Relaxed crystal structures

Zn3Al2Te6 (R3), relaxed in r2SCAN+rVV10:
{"group": "R3", "cell": {"a": 7.369, "c": 20.896}, "sites": [["Zn", "9b", 0.0055, 0.3155, 0], ["Al", "3a", 0, 0, 0.1639], ["Al", "3a", 0, 0, 0.4994], ["Te", "3a", 0, 0, 0.2908], ["Te", "3a", 0, 0, 0.6264], ["Te", "3a", 0, 0, 0.9464], ["Te", "9b", 0.0126, 0.3449, 0.4595]]}

ZnBeTe2 (P-4m2), relaxed in r2SCAN+rVV10:
{"group": "P-4m2", "cell": {"a": 4.132, "c": 5.899}, "sites": [["Zn", "1a", 0, 0, 0], ["Be", "1c", 0.5, 0.5, 0.5], ["Te", "2g", 0, 0.5, 0.2703]]}

ZnBeTe2 (I-42d), relaxed in r2SCAN+rVV10:
{"group": "I-42d", "cell": {"a": 5.872, "c": 11.636}, "sites": [["Zn", "4a", 0, 0, 0], ["Be", "4b", 0, 0, 0.5], ["Te", "8d", 0.276, 0.25, 0.125]]}

K2ZnTe2 (Ibam), relaxed in r2SCAN+rVV10:
{"group": "Ibam", "cell": {"a": 7.217, "b": 13.979, "c": 6.883}, "sites": [["K", "8j", 0.1841, 0.359, 0], ["Zn", "4a", 0, 0, 0.25], ["Te", "8j", 0.1959, 0.1076, 0]]}

K2ZnTe2 (P-4m2), relaxed in r2SCAN+rVV10:
{"group": "P-4m2", "cell": {"a": 4.657, "c": 7.499}, "sites": [["Zn", "1a", 0, 0, 0], ["Te", "2g", 0, 0.5, 0.1961], ["K", "2g", 0, 0.5, 0.6747]]}

Mg2ZnTe3 (Cc), relaxed in r2SCAN+rVV10:
{"group": "Cc", "cell": {"a": 7.737, "b": 13.444, "c": 7.714, "beta": 109.17}, "sites": [["Mg", "4a", 0, 0.0841, 0], ["Mg", "4a", 0.0006, 0.253, 0.5006], ["Zn", "4a", 0.0012, 0.4199, 0.0014], ["Te", "4a", 0.3633, 0.4159, 0.1189], ["Te", "4a", 0.3799, 0.2421, 0.6199], ["Te", "4a", 0.3824, 0.077, 0.1364]]}

Mg2ZnTe3 (Cmc21), relaxed in r2SCAN+rVV10:
{"group": "Cmc2_1", "cell": {"a": 13.423, "b": 7.742, "c": 7.301}, "sites": [["Mg", "8b", 0.1649, 0.332, 0], ["Zn", "4a", 0, 0.1611, 0.5009], ["Te", "8b", 0.1601, 0.326, 0.3817], ["Te", "4a", 0, 0.1545, 0.864]]}
